Relaxed crystal structures

Bi12In19IrO48 (R-3), no spin, relaxed in r2SCANh:
{"group": "R-3", "cell": {"a": 18.864, "c": 11.413}, "sites": [["In", "3a", 0, 0, 0], ["Ir", "3b", 0, 0, 0.5], ["In", "9e", 0.5, 0, 0], ["In", "9d", 0.5, 0, 0.5], ["In", "18f", 0.8557, 0.047, 0.4477], ["In", "18f", 0.1577, 0.4594, 0.586], ["Bi", "18f", 0.0061, 0.1329, 0.235], ["Bi", "18f", 0.9912, 0.3844, 0.7581], ["O", "18f", 0.2214, 0.4181, 0.4831], ["O", "18f", 0.7329, 0.9506, 0.4142], ["O", "18f", 0.1303, 0.7155, 0.2689], ["O", "18f", 0.076, 0.0942, 0.1244], ["O", "18f", 0.7492, 0.0412, 0.1332], ["O", "18f", 0.8133, 0.6034, -0.0109], ["O", "18f", -0.042, 0.0691, 0.5818], ["O", "18f", 0.4468, 0.2681, 0.2403]]}

Bi12In19IrO48 (R-3), relaxed in HSEsol:
{"group": "R-3", "cell": {"a": 18.59, "c": 11.399}, "sites": [["Ir", "3a", 0, 0, 0], ["In", "3b", 0, 0, 0.5], ["In", "9e", 0.5, 0, 0], ["In", "9d", 0.5, 0, 0.5], ["In", "18f", 0.8366, 0.0438, 0.4084], ["In", "18f", 0.1633, 0.461, 0.5886], ["Bi", "18f", 0.0053, 0.1255, 0.2404], ["Bi", "18f", 0.9915, 0.3691, 0.7551], ["O", "18f", 0.2226, 0.4225, 0.4729], ["O", "18f", 0.7117, 0.956, 0.4004], ["O", "18f", 0.1379, 0.7213, 0.2448], ["O", "18f", 0.0715, 0.0887, 0.1184], ["O", "18f", 0.7526, 0.0342, 0.1557], ["O", "18f", 0.824, 0.612, -0.004], ["O", "18f", -0.0153, 0.0834, 0.6177], ["O", "18f", 0.4457, 0.27, 0.2391]]}

Bi12In19IrO48 (P-1), relaxed in r2SCANh:
{"group": "P-1", "cell": {"a": 11.466, "b": 11.448, "c": 11.746, "alpha": 109.99, "beta": 110.18, "gamma": 109.1}, "sites": [["In", "1a", 0, 0, 0], ["In", "1b", 0, 0, 0.5], ["In", "1c", 0, 0.5, 0], ["In", "1d", 0.5, 0, 0], ["Ir", "1e", 0.5, 0.5, 0], ["In", "1f", 0.5, 0, 0.5], ["In", "1g", 0, 0.5, 0.5], ["In", "1h", 0.5, 0.5, 0.5], ["In", "2i", 0.2067, 0.6009, 0.3351], ["In", "2i", 0.6112, 0.3679, 0.2471], ["In", "2i", 0.3975, 0.2976, 0.6335], ["In", "2i", 0.7502, 0.8777, 0.1369], ["In", "2i", 0.8998, 0.1053, 0.7334], ["In", "2i", 0.1303, 0.7477, 0.8835], ["Bi", "2i", 0.2333, 0.3632, 0.0913], ["Bi", "2i", 0.3646, 0.1085, 0.2549], ["Bi", "2i", 0.1302, 0.2716, 0.3614], ["Bi", "2i", 0.7452, 0.138, 0.3879], ["Bi", "2i", 0.1462, 0.3702, 0.7357], ["Bi", "2i", 0.3913, 0.7513, 0.1377], ["O", "2i", 0.6959, 0.6618, 0.0639], ["O", "2i", 0.6796, 0.0467, 0.6844], ["O", "2i", 0.0532, 0.6965, 0.6746], ["O", "2i", 0.1163, 0.6435, 0.4566], ["O", "2i", 0.6329, 0.4481, 0.1154], ["O", "2i", 0.4564, 0.1368, 0.644], ["O", "2i", 0.3706, 0.8228, 0.5109], ["O", "2i", 0.8261, 0.5288, 0.3876], ["O", "2i", 0.534, 0.3932, 0.8499], ["O", "2i", 0.1967, 0.145, 0.0183], ["O", "2i", 0.1451, 0.0298, 0.1885], ["O", "2i", 0.0329, 0.2029, 0.139], ["O", "2i", 0.9678, 0.4561, 0.1531], ["O", "2i", 0.4304, 0.1138, 0.8985], ["O", "2i", 0.1114, 0.8905, 0.4449], ["O", "2i", 0.8041, 0.7782, 0.3841], ["O", "2i", 0.7786, 0.3894, 0.832], ["O", "2i", 0.388, 0.8165, 0.7882], ["O", "2i", 0.6092, 0.7198, 0.5508], ["O", "2i", 0.7207, 0.527, 0.6066], ["O", "2i", 0.4926, 0.5337, 0.6886], ["O", "2i", 0.6809, 0.0702, 0.9667], ["O", "2i", 0.0437, 0.0137, 0.6976], ["O", "2i", 0.9691, 0.6922, 0.0819]]}

Bi12In19RhO48 (R-3), relaxed in r2SCANh:
{"group": "R-3", "cell": {"a": 18.746, "c": 11.472}, "sites": [["Rh", "3a", 0, 0, 0], ["In", "3b", 0, 0, 0.5], ["In", "9e", 0.5, 0, 0], ["In", "9d", 0.5, 0, 0.5], ["In", "18f", 0.8371, 0.044, 0.4083], ["In", "18f", 0.1627, 0.4604, 0.5892], ["Bi", "18f", 0.0061, 0.1258, 0.2387], ["Bi", "18f", 0.9907, 0.3692, 0.7557], ["O", "18f", 0.2223, 0.4225, 0.4727], ["O", "18f", 0.7124, 0.9555, 0.4011], ["O", "18f", 0.1379, 0.7216, 0.2446], ["O", "18f", 0.0713, 0.0899, 0.116], ["O", "18f", 0.753, 0.0343, 0.1562], ["O", "18f", 0.8241, 0.6125, -0.0046], ["O", "18f", -0.0154, 0.0834, 0.6173], ["O", "18f", 0.4455, 0.2696, 0.2387]]}
